Relaxed structures from a DFT study of a free-standing (001) film of 6 cation layers cut from tetragonal (P42/nmc) Hf0.5Zr0.5O2; indexed on a 3.6 × 3.6 × 5.2 Å cell, Hf and Zr in alternate planes, with 1 × (O replaced by 2 F) on each face per 26 Å² cell

They can include metastable forms, forms that only their symmetry keeps from distorting, and reference structures, such as a clean host or a free molecule. Many lattices were held, and may come from another functional. Learned potentials proposed many of the starting structures, and made any amorphous part.

A film (4 F, 6 Hf, 22 O and 6 Zr atoms), relaxed in r2SCAN+rVV10:
38
Lattice="5.0628 0 0 0 5.0632 0 0 0 29.7" pbc="T T F"
F 3.884 1.478 6.99
F 1.343 1.17 7.329
O 4.262 3.983 7.333
Zr 2.914 5.048 8.17
Hf 0.019 2.497 8.352
O 1.685 3.592 8.838
O 3.771 1.283 9.502
O 1.166 1.346 9.886
O 4.115 3.787 9.938
Zr 2.454 2.664 10.734
Hf 4.944 0.268 11.069
O 1.554 4.237 11.63
O 3.674 1.588 12.079
O 1.133 1.577 12.451
O 4.03 4.156 12.656
Zr 2.409 0.221 13.394
Hf 4.893 2.6 13.685
O 1.213 3.968 14.386
O 3.8 1.149 14.673
O 1.261 1.384 15.027
O 3.848 3.629 15.314
Hf 0.168 4.997 16.015
Zr 2.651 2.313 16.306
O 1.031 3.441 17.044
O 3.927 0.957 17.249
O 1.387 0.946 17.621
O 3.507 3.36 18.07
Hf 0.117 2.266 18.631
Zr 2.607 4.933 18.966
O 3.895 1.187 19.814
O 0.946 3.81 19.762
O 1.29 1.251 20.198
O 3.376 4.005 20.862
Hf 5.041 0.037 21.347
Zr 2.147 2.548 21.53
F 3.717 1.363 22.371
O 0.799 3.614 22.367
F 1.177 1.056 22.71

A film (4 F, 6 Hf, 22 O and 6 Zr atoms), relaxed in r2SCAN+rVV10:
38
Lattice="5.0628 0 0 0 5.0632 0 0 0 29.9" pbc="T T F"
F 1.228 2.82 7.006
O 3.805 2.45 7.252
F 1.518 0.356 7.553
Zr 2.733 3.761 8.136
Hf 0.145 1.694 8.418
O 4.107 0.02 8.81
O 1.292 3.164 9.511
O 3.813 2.723 9.812
O 1.021 0.784 10.233
Hf 4.88 4.293 10.721
Zr 2.306 2.047 11.162
O 3.525 0.44 11.564
O 1.214 3.616 12.142
O 3.81 3.138 12.447
O 1.513 1.233 12.964
Zr 2.738 4.696 13.409
Hf 0.193 2.491 13.827
O 4.068 0.884 14.262
O 1.275 4.032 14.803
O 3.786 3.57 15.097
O 0.992 1.655 15.638
Hf 4.867 0.047 16.073
Zr 2.323 2.906 16.491
O 3.547 1.305 16.936
O 1.25 4.463 17.453
O 3.846 3.986 17.758
O 1.536 2.099 18.336
Zr 2.755 0.492 18.738
Hf 0.181 3.309 19.179
O 4.039 1.754 19.667
O 1.248 4.879 20.088
O 3.769 4.438 20.389
O 0.954 2.519 21.09
Hf 4.915 0.845 21.482
Zr 2.327 3.841 21.764
F 3.542 2.182 22.347
O 1.256 0.089 22.648
F 3.833 4.781 22.894

A film (4 F, 6 Hf, 22 O and 6 Zr atoms), relaxed in r2SCAN+rVV10:
38
Lattice="5.0628 0 0 0 5.0632 0 0 0 30" pbc="T T F"
F 1.192 4.719 7.02
F 3.667 5.047 7.215
O 0.821 2.115 7.733
Hf 4.909 3.741 8.219
Zr 2.193 0.958 8.465
O 3.41 2.542 8.83
O 1.201 4.404 9.575
O 3.813 4.872 9.829
O 1.552 1.682 10.372
Zr 2.726 3.321 10.776
Hf 0.185 0.457 11.224
O 4.113 2.113 11.589
O 1.284 3.971 12.201
O 3.78 4.462 12.481
O 0.945 1.275 13.053
Hf 4.857 2.914 13.45
Zr 2.318 0.048 13.878
O 3.486 1.69 14.264
O 1.227 3.545 14.862
O 3.835 4.041 15.138
O 1.575 0.833 15.737
Zr 2.743 2.476 16.122
Hf 0.204 4.672 16.551
O 4.116 1.249 16.947
O 1.281 3.125 17.52
O 3.777 3.615 17.799
O 0.948 0.41 18.412
Hf 4.876 2.066 18.776
Zr 2.335 4.266 19.224
O 3.509 0.842 19.628
O 1.248 2.715 20.171
O 3.86 3.183 20.425
O 1.651 5.044 21.17
Zr 2.868 1.566 21.535
Hf 0.153 3.846 21.781
O 4.24 0.409 22.267
F 1.394 2.538 22.785
F 3.868 2.868 22.98

A film (4 F, 6 Hf, 22 O and 6 Zr atoms), relaxed in r2SCAN+rVV10:
38
Lattice="5.0628 0 0 0 5.0632 0 0 0 29.9" pbc="T T F"
F 1.247 2.834 6.993
F 3.873 2.445 7.189
O 1.645 0.403 7.682
Zr 2.646 3.879 8.143
Hf 0.283 1.592 8.451
O 4.163 5.044 8.792
O 1.298 3.182 9.524
O 3.792 2.707 9.779
O 0.946 0.831 10.32
Hf 4.858 4.247 10.722
Zr 2.333 2.055 11.167
O 3.473 0.391 11.524
O 1.217 3.622 12.15
O 3.829 3.119 12.432
O 1.581 1.268 13.018
Zr 2.741 4.686 13.405
Hf 0.207 2.49 13.834
O 4.123 0.845 14.218
O 1.286 4.039 14.815
O 3.785 3.552 15.085
O 0.948 1.683 15.682
Hf 4.864 0.038 16.066
Zr 2.33 2.905 16.495
O 3.49 1.26 16.882
O 1.242 4.473 17.469
O 3.854 3.969 17.75
O 1.598 2.137 18.376
Zr 2.738 0.473 18.733
Hf 0.213 3.344 19.178
O 4.125 1.696 19.58
O 1.279 4.884 20.122
O 3.774 4.409 20.376
O 0.909 2.547 21.108
Hf 4.788 0.936 21.45
Zr 2.426 3.711 21.757
O 3.426 2.125 22.218
F 1.199 0.083 22.711
F 3.825 4.757 22.907
